Relaxed structures from a DFT study of Cu on Al's site at the 1/2⟨110⟩ 60° dislocation in Al (Fm-3m)

They can include metastable forms and reference structures, such as a clean host or a free molecule. Learned potentials proposed many of the starting structures, and made any amorphous part.

The defect in the dipole's cell (Al629Cu), relaxed in PBEsol with the first 423 atoms held:
630
Lattice="43.3893 0 -0.7098 1.2841 27.7781 0.7352 0 0 8.5178" pbc="T T T"
Al 42.283 10.453 -0.291
Al 39.009 12.646 -0.262
Al 27.617 3.15 -0.191
Al 22.583 3.271 -0.233
Al 24.313 5.518 -0.17
Al 40.767 8.048 -0.192
Al 37.442 10.248 -0.186
Al 36.067 0.99 -0.058
Al 32.639 3.179 -0.118
Al 37.671 3.33 -0.068
Al 29.294 5.449 -0.14
Al 34.268 5.519 -0.109
Al 39.254 5.678 -0.104
Al 26.018 7.792 -0.125
Al 30.944 7.769 -0.119
Al 21.109 7.94 -0.125
Al 35.867 7.873 -0.133
Al 41.154 1.187 -0.003
Al 42.734 3.523 -0.03
Al 2.209 8.272 0.344
Al 3.698 10.674 0.251
Al 0.896 5.864 0.652
Al 2.873 1.386 0.794
Al 4.491 3.717 0.83
Al 39.265 24.295 0.781
Al 44.328 24.488 0.819
Al 40.845 26.63 0.753
Al 41.233 19.77 0.943
Al 42.745 22.14 0.854
Al 8.019 1.49 0.991
Al 42.991 15.171 1.014
Al 39.718 17.365 1.043
Al 18.273 1.177 1.109
Al 13.153 1.408 1.09
Al 9.747 3.768 1.118
Al 6.125 5.994 1.135
Al 41.42 12.756 1.096
Al 38.171 14.949 1.142
Al 25.104 3.194 1.203
Al 20.053 3.373 1.179
Al 14.944 3.61 1.175
Al 21.814 5.596 1.242
Al 43.195 8.152 1.166
Al 39.868 10.345 1.187
Al 36.594 12.546 1.214
Al 33.527 0.907 1.316
Al 30.129 3.143 1.265
Al 35.153 3.246 1.332
Al 26.805 5.466 1.262
Al 31.78 5.468 1.298
Al 36.758 5.592 1.316
Al 16.768 5.804 1.251
Al 41.759 5.77 1.322
Al 11.492 6.012 1.274
Al 28.48 7.762 1.299
Al 33.406 7.808 1.298
Al 23.559 7.853 1.292
Al 18.676 8.045 1.302
Al 38.322 7.954 1.264
Al 13.914 8.303 1.338
Al 35.008 10.167 1.269
Al 38.609 1.086 1.392
Al 40.196 3.424 1.367
Al 9.278 8.399 1.398
Al 15.6 10.571 1.396
Al 17.28 12.84 1.433
Al 10.841 10.766 1.463
Al 12.485 13.056 1.479
Al 14.131 15.335 1.505
Al 9.285 15.421 1.545
Al 15.8 17.611 1.541
Al 2.543 26.828 1.519
Al 4.59 8.361 1.597
Al 6.091 10.733 1.584
Al 7.673 13.087 1.55
Al 4.438 15.35 1.617
Al 1.169 17.57 1.647
Al 6.042 17.709 1.586
Al 10.927 17.733 1.557
Al 2.744 19.945 1.594
Al 12.593 20.028 1.586
Al 7.667 20.05 1.58
Al 4.342 22.299 1.57
Al 14.298 22.302 1.631
Al 9.317 22.37 1.6
Al 5.97 24.639 1.578
Al 7.621 26.969 1.622
Al 2.851 12.971 1.67
Al 16.026 24.549 1.694
Al 10.992 24.67 1.651
Al 12.698 26.944 1.728
Al 1.298 10.569 1.763
Al 17.784 26.762 1.766
Al 1.9 3.621 2.147
Al 38.295 26.529 2.14
Al 0.314 1.288 2.159
Al 3.465 5.945 2.217
Al 41.802 24.394 2.223
Al 43.389 26.731 2.198
Al 5.437 1.463 2.298
Al 43.678 19.864 2.326
Al 40.24 22.048 2.268
Al 7.12 3.751 2.441
Al 43.83 12.869 2.449
Al 42.132 17.473 2.403
Al 38.805 19.665 2.425
Al 15.714 1.298 2.523
Al 10.59 1.477 2.476
Al 42.283 10.453 2.548
Al 40.58 15.061 2.495
Al 27.617 3.15 2.649
Al 22.583 3.271 2.606
Al 17.508 3.488 2.596
Al 12.357 3.721 2.583
Al 40.767 8.048 2.648
Al 39.009 12.646 2.577
Al 32.639 3.179 2.722
Al 29.294 5.449 2.7
Al 24.312 5.518 2.669
Al 34.268 5.519 2.73
Al 19.304 5.694 2.663
Al 39.254 5.678 2.736
Al 14.176 5.92 2.684
Al 8.78 6.023 2.666
Al 26.018 7.792 2.714
Al 30.943 7.769 2.72
Al 21.109 7.94 2.714
Al 35.867 7.873 2.706
Al 16.274 8.166 2.736
Al 37.442 10.248 2.653
Al 36.067 0.99 2.781
Al 41.154 1.187 2.837
Al 37.671 3.33 2.771
Al 42.734 3.523 2.809
Al 11.592 8.408 2.785
Al 17.988 10.436 2.791
Al 13.221 10.698 2.846
Al 6.946 8.365 2.88
Al 8.466 10.761 2.934
Al 14.886 12.964 2.875
Al 10.078 13.096 2.929
Al 11.711 15.399 2.942
Al 5.264 13.044 3.023
Al 6.861 15.402 2.995
Al 3.602 17.651 3.031
Al 8.484 17.739 2.988
Al 13.367 17.689 2.969
Al 5.204 20.01 3.003
Al 15.051 19.967 3.008
Al 10.131 20.057 3.002
Al 1.852 22.226 2.984
Al 6.83 22.35 3.002
Al 11.806 22.353 3.037
Al 3.457 24.572 2.968
Al 8.481 24.676 3.034
Al 5.082 26.911 2.983
Al 3.698 10.674 3.091
Al 2.017 15.271 3.087
Al 13.506 24.626 3.097
Al 10.161 26.978 3.105
Al 2.209 8.272 3.184
Al 15.237 26.868 3.173
Al 0.896 5.864 3.491
Al 2.873 1.386 3.633
Al 39.265 24.295 3.62
Al 40.845 26.63 3.592
Al 4.491 3.717 3.669
Al 42.745 22.14 3.694
Al 44.328 24.488 3.658
Al 8.019 1.49 3.83
Al 41.233 19.77 3.782
Al 18.273 1.177 3.948
Al 13.153 1.408 3.929
Al 41.42 12.756 3.935
Al 42.991 15.171 3.853
Al 39.718 17.365 3.882
Al 25.104 3.194 4.042
Al 20.053 3.373 4.018
Al 14.944 3.61 4.014
Al 9.747 3.768 3.958
Al 6.125 5.994 3.974
Al 43.195 8.152 4.005
Al 39.868 10.345 4.027
Al 38.171 14.949 3.981
Al 30.129 3.143 4.105
Al 26.805 5.466 4.102
Al 31.78 5.468 4.137
Al 21.814 5.596 4.082
Al 16.768 5.804 4.09
Al 11.492 6.012 4.114
Al 28.48 7.762 4.138
Al 33.406 7.808 4.137
Al 23.559 7.853 4.131
Al 18.676 8.045 4.142
Al 38.322 7.954 4.104
Al 35.008 10.167 4.108
Al 36.594 12.546 4.053
Al 33.527 0.907 4.155
Al 38.609 1.086 4.231
Al 35.153 3.246 4.171
Al 40.196 3.424 4.206
Al 36.758 5.592 4.155
Al 41.759 5.77 4.161
Al 13.914 8.303 4.177
Al 9.278 8.399 4.238
Al 15.6 10.571 4.235
Al 10.841 10.766 4.302
Al 17.28 12.84 4.272
Al 12.485 13.056 4.318
Al 14.131 15.335 4.344
Al 4.59 8.361 4.436
Al 6.091 10.733 4.423
Al 7.673 13.087 4.389
Al 9.285 15.421 4.384
Al 15.8 17.611 4.38
Al 6.042 17.709 4.425
Al 10.927 17.733 4.397
Al 2.744 19.945 4.433
Al 12.593 20.028 4.425
Al 7.667 20.05 4.419
Al 4.342 22.299 4.409
Al 9.317 22.37 4.44
Al 5.97 24.639 4.417
Al 2.543 26.828 4.358
Al 2.851 12.971 4.509
Al 4.438 15.35 4.456
Al 1.169 17.57 4.487
Al 14.298 22.302 4.47
Al 16.026 24.549 4.533
Al 10.992 24.67 4.49
Al 7.621 26.969 4.461
Al 1.298 10.569 4.602
Al 17.784 26.762 4.605
Al 12.698 26.944 4.567
Al 0.314 1.288 4.998
Al 1.9 3.621 4.986
Al 38.295 26.529 4.98
Al 43.389 26.731 5.037
Al 5.437 1.463 5.137
Al 3.465 5.945 5.056
Al 40.24 22.048 5.107
Al 41.802 24.394 5.062
Al 42.132 17.473 5.243
Al 43.678 19.864 5.165
Al 10.59 1.477 5.316
Al 7.12 3.751 5.281
Al 43.83 12.869 5.289
Al 40.58 15.061 5.334
Al 38.805 19.665 5.265
Al 15.714 1.298 5.362
Al 22.583 3.271 5.445
Al 17.508 3.488 5.436
Al 12.357 3.721 5.422
Al 42.283 10.453 5.387
Al 39.009 12.646 5.417
Al 27.617 3.15 5.488
Al 29.294 5.449 5.539
Al 24.312 5.518 5.508
Al 19.304 5.694 5.502
Al 14.176 5.92 5.523
Al 8.78 6.023 5.506
Al 35.867 7.873 5.545
Al 40.767 8.048 5.487
Al 37.442 10.248 5.493
Al 36.067 0.99 5.62
Al 32.639 3.179 5.561
Al 37.671 3.33 5.61
Al 42.734 3.523 5.648
Al 34.268 5.519 5.57
Al 39.254 5.678 5.575
Al 26.018 7.792 5.553
Al 30.944 7.769 5.56
Al 21.109 7.94 5.553
Al 16.274 8.166 5.576
Al 11.592 8.408 5.624
Al 17.988 10.436 5.63
Al 41.154 1.187 5.676
Al 6.946 8.365 5.72
Al 13.221 10.698 5.685
Al 14.886 12.964 5.714
Al 8.466 10.761 5.773
Al 10.078 13.096 5.768
Al 6.861 15.402 5.835
Al 11.711 15.399 5.781
Al 8.484 17.739 5.827
Al 13.367 17.689 5.809
Al 5.204 20.01 5.842
Al 15.051 19.967 5.847
Al 10.131 20.057 5.841
Al 1.852 22.226 5.823
Al 6.83 22.35 5.841
Al 3.457 24.572 5.807
Al 5.082 26.911 5.823
Al 3.698 10.674 5.93
Al 5.264 13.044 5.863
Al 2.017 15.271 5.926
Al 3.602 17.651 5.871
Al 11.806 22.353 5.877
Al 13.506 24.626 5.936
Al 8.481 24.676 5.873
Al 10.161 26.978 5.945
Al 2.209 8.272 6.023
Al 15.237 26.868 6.012
Al 0.896 5.864 6.33
Al 40.845 26.63 6.432
Al 2.873 1.386 6.472
Al 4.491 3.717 6.508
Al 42.745 22.14 6.533
Al 39.265 24.295 6.459
Al 44.328 24.488 6.497
Al 41.233 19.77 6.622
Al 8.019 1.49 6.669
Al 42.991 15.171 6.692
Al 39.718 17.365 6.722
Al 18.273 1.177 6.787
Al 13.153 1.408 6.769
Al 9.747 3.768 6.797
Al 6.125 5.994 6.814
Al 43.195 8.152 6.845
Al 41.42 12.756 6.775
Al 38.171 14.949 6.82
Al 30.129 3.143 6.944
Al 25.104 3.194 6.882
Al 20.053 3.373 6.858
Al 14.944 3.61 6.853
Al 26.805 5.466 6.941
Al 21.814 5.596 6.921
Al 16.768 5.804 6.929
Al 38.322 7.954 6.943
Al 35.008 10.167 6.948
Al 39.868 10.345 6.866
Al 36.594 12.546 6.893
Al 33.527 0.907 6.995
Al 35.153 3.246 7.01
Al 40.196 3.424 7.046
Al 31.78 5.468 6.976
Al 36.758 5.592 6.995
Al 41.759 5.77 7
Al 11.493 6.012 6.953
Al 28.48 7.762 6.977
Al 33.406 7.808 6.976
Al 23.559 7.853 6.971
Al 18.676 8.045 6.981
Al 13.914 8.303 7.016
Al 38.609 1.086 7.071
Al 9.278 8.399 7.077
Al 15.6 10.571 7.074
Al 10.841 10.766 7.142
Al 17.28 12.84 7.112
Al 7.673 13.087 7.228
Al 12.485 13.056 7.157
Al 14.131 15.335 7.183
Al 9.285 15.421 7.223
Al 15.8 17.611 7.219
Al 10.927 17.733 7.236
Al 4.342 22.299 7.248
Al 2.543 26.828 7.197
Al 4.59 8.361 7.275
Al 6.091 10.733 7.262
Al 2.851 12.971 7.348
Al 4.438 15.35 7.295
Al 1.169 17.57 7.326
Al 6.042 17.709 7.265
Al 2.744 19.945 7.273
Al 12.593 20.028 7.264
Al 7.667 20.05 7.258
Al 14.298 22.302 7.31
Al 9.317 22.37 7.279
Al 5.97 24.639 7.256
Al 10.992 24.67 7.33
Al 7.621 26.969 7.301
Al 1.298 10.569 7.442
Al 16.026 24.549 7.372
Al 17.784 26.762 7.445
Al 12.698 26.944 7.406
Al 0.314 1.288 7.838
Al 1.9 3.621 7.826
Al 38.295 26.529 7.819
Al 3.465 5.945 7.895
Al 40.24 22.048 7.947
Al 41.802 24.394 7.901
Al 43.389 26.731 7.876
Al 5.437 1.463 7.977
Al 43.678 19.864 8.005
Al 7.12 3.751 8.12
Al 43.83 12.869 8.128
Al 42.132 17.473 8.082
Al 38.805 19.665 8.104
Al 15.714 1.298 8.202
Al 10.59 1.477 8.155
Al 40.58 15.061 8.174
Al 17.508 3.488 8.275
Al 12.357 3.721 8.262
Al 19.304 5.694 8.341
Al 8.78 6.023 8.345
Al 14.176 5.92 8.362
Al 16.274 8.166 8.415
Al 11.592 8.408 8.464
Al 17.988 10.436 8.47
Al 13.221 10.698 8.524
Al 6.946 8.365 8.559
Al 8.466 10.761 8.613
Al 14.886 12.964 8.553
Al 10.078 13.096 8.607
Al 11.711 15.399 8.621
Al 13.367 17.689 8.648
Al 3.457 24.572 8.647
Al 5.264 13.044 8.702
Al 6.861 15.402 8.674
Al 3.602 17.651 8.71
Al 8.484 17.739 8.667
Al 5.204 20.01 8.681
Al 15.051 19.967 8.687
Al 10.131 20.057 8.68
Al 1.852 22.226 8.663
Al 6.83 22.35 8.681
Al 11.806 22.353 8.716
Al 8.481 24.676 8.713
Al 5.082 26.911 8.662
Al 2.017 15.271 8.766
Al 13.506 24.626 8.776
Al 10.161 26.978 8.784
Al 15.237 26.868 8.852
Al 25.913 0.872 -0.264
Al 20.828 1.058 -0.304
Al 30.984 0.847 -0.158
Al 34.174 12.469 -0.157
Al 27.684 10.085 -0.098
Al 32.569 10.11 -0.125
Al 22.811 10.214 -0.081
Al 29.326 12.397 -0.087
Al 30.941 14.733 -0.092
Al 24.483 12.49 -0.046
Al 26.132 14.781 -0.024
Al 27.091 21.704 0.154
Al 28.84 24.024 0.34
Al 23.663 24.214 0.291
Al 32.487 21.825 0.351
Al 25.464 26.399 0.375
Al 30.578 26.316 0.478
Al 34.118 24.101 0.643
Al 35.736 26.432 0.67
Al 37.714 21.954 0.813
Al 23.379 0.945 1.131
Al 36.393 19.549 1.113
Al 28.446 0.837 1.198
Al 34.908 17.149 1.207
Al 25.243 10.133 1.33
Al 30.127 10.081 1.312
Al 31.749 12.419 1.304
Al 33.347 14.778 1.275
Al 30.133 17.072 1.344
Al 20.392 10.316 1.353
Al 26.9 12.421 1.354
Al 22.072 12.59 1.392
Al 28.535 14.725 1.362
Al 23.728 14.861 1.425
Al 31.63 19.454 1.405
Al 18.944 15.117 1.469
Al 25.39 17.116 1.458
Al 20.634 17.394 1.509
Al 27.025 19.363 1.509
Al 22.374 19.665 1.553
Al 17.51 19.88 1.587
Al 29.813 21.782 1.635
Al 24.433 21.891 1.613
Al 19.304 22.125 1.64
Al 26.258 24.07 1.721
Al 21.101 24.335 1.706
Al 28.016 26.33 1.827
Al 22.899 26.522 1.78
Al 31.483 24.058 1.875
Al 33.167 26.353 2.01
Al 35.145 21.872 2.101
Al 36.709 24.197 2.158
Al 20.828 1.058 2.535
Al 37.31 17.251 2.536
Al 25.912 0.869 2.574
Al 35.76 14.85 2.629
Al 30.986 0.847 2.681
Al 27.684 10.088 2.742
Al 32.569 10.11 2.714
Al 34.174 12.47 2.682
Al 30.937 14.74 2.746
Al 32.509 17.089 2.71
Al 33.997 19.459 2.697
Al 22.81 10.211 2.759
Al 29.325 12.401 2.752
Al 24.481 12.487 2.794
Al 19.673 12.712 2.831
Al 26.13 14.76 2.819
Al 27.775 17.034 2.83
Al 21.337 14.99 2.868
Al 16.544 15.237 2.908
Al 23.018 17.263 2.907
Al 18.227 17.511 2.948
Al 29.32 19.412 2.902
Al 24.721 19.521 2.965
Al 19.958 19.778 2.998
Al 27.101 21.763 3.031
Al 21.841 22.018 3.052
Al 16.796 22.224 3.058
Al 23.669 24.205 3.127
Al 18.557 24.448 3.122
Al 32.48 21.822 3.19
Al 28.849 24.029 3.181
Al 25.465 26.391 3.219
Al 20.338 26.645 3.192
Al 30.582 26.317 3.317
Al 34.115 24.1 3.482
Al 35.733 26.431 3.508
Al 37.714 21.953 3.652
Al 28.446 0.836 4.037
Al 23.378 0.945 3.969
Al 34.908 17.148 4.044
Al 36.392 19.548 3.951
Al 31.75 12.42 4.141
Al 33.347 14.778 4.113
Al 25.243 10.131 4.17
Al 30.126 10.08 4.15
Al 20.391 10.316 4.192
Al 26.901 12.419 4.196
Al 22.071 12.59 4.232
Al 28.537 14.718 4.211
Al 30.136 17.064 4.208
Al 23.727 14.86 4.266
Al 18.944 15.118 4.308
Al 25.393 17.114 4.29
Al 31.638 19.454 4.269
Al 20.635 17.395 4.352
Al 27.027 19.362 4.355
Al 22.372 19.667 4.416
Al 17.51 19.881 4.425
Al 29.807 21.779 4.483
Al 24.423 21.895 4.463
Al 19.305 22.126 4.477
Al 21.101 24.336 4.543
Al 26.265 24.055 4.576
Al 22.899 26.523 4.616
Al 31.477 24.054 4.716
Al 28.017 26.328 4.667
Al 33.165 26.351 4.849
Al 35.149 21.873 4.938
Al 36.711 24.198 4.996
Al 25.914 0.872 5.415
Al 20.828 1.058 5.374
Al 37.311 17.251 5.375
Al 30.983 0.845 5.519
Al 34.174 12.47 5.521
Al 35.76 14.85 5.468
Al 34.009 19.456 5.537
Al 27.683 10.085 5.581
Al 32.57 10.11 5.553
Al 22.812 10.212 5.599
Al 29.325 12.396 5.593
Al 24.483 12.487 5.633
Al 30.941 14.731 5.588
Al 32.518 17.086 5.551
Al 19.675 12.715 5.671
Al 26.131 14.771 5.662
Al 21.34 14.995 5.708
Al 16.543 15.236 5.746
Al 27.772 17.06 5.688
Al 23.036 17.275 5.748
Al 18.224 17.51 5.788
Al 29.265 19.439 5.786
Al 24.786 19.553 5.839
Al 19.951 19.778 5.839
Al 27.08 21.672 5.909
Al 21.828 22.026 5.891
Al 16.795 22.224 5.897
Al 32.501 21.824 6.026
Al 28.829 24.015 6.021
Al 23.662 24.217 5.963
Al 18.556 24.448 5.961
Al 20.338 26.646 6.031
Al 25.467 26.396 6.058
Al 30.574 26.313 6.154
Al 34.123 24.104 6.32
Al 35.737 26.433 6.347
Al 37.715 21.954 6.492
Al 23.377 0.948 6.809
Al 36.397 19.549 6.791
Al 28.445 0.835 6.877
Al 34.91 17.148 6.886
Al 25.243 10.131 7.008
Al 30.128 10.079 6.99
Al 20.392 10.318 7.032
Al 26.901 12.422 7.035
Al 31.751 12.418 6.982
Al 28.534 14.729 7.05
Al 33.349 14.776 6.954
Al 30.151 17.054 7.037
Al 22.074 12.596 7.071
Al 23.733 14.87 7.103
Al 18.944 15.119 7.147
Al 25.413 17.161 7.131
Al 31.632 19.454 7.096
Al 20.638 17.395 7.189
Cu 27.023 19.307 7.17
Al 22.379 19.67 7.243
Al 17.507 19.881 7.265
Al 29.877 21.816 7.321
Al 24.376 21.921 7.302
Al 19.304 22.127 7.318
Al 26.26 24.049 7.403
Al 21.098 24.339 7.383
Al 28.014 26.328 7.506
Al 22.898 26.523 7.457
Al 31.503 24.075 7.556
Al 33.173 26.359 7.688
Al 35.145 21.873 7.778
Al 36.709 24.197 7.836
Al 37.311 17.251 8.215
Al 35.761 14.85 8.308
Al 32.518 17.087 8.389
Al 34.005 19.459 8.374
Al 19.674 12.714 8.51
Al 21.339 14.995 8.546
Al 27.766 17.086 8.489
Al 29.256 19.453 8.538
Al 16.543 15.236 8.586
Al 23.034 17.272 8.582
Al 18.224 17.509 8.626
Al 24.786 19.54 8.601
Al 19.951 19.778 8.675
Al 21.828 22.024 8.732
Al 16.796 22.223 8.737
Al 18.557 24.448 8.801
Al 20.337 26.646 8.872
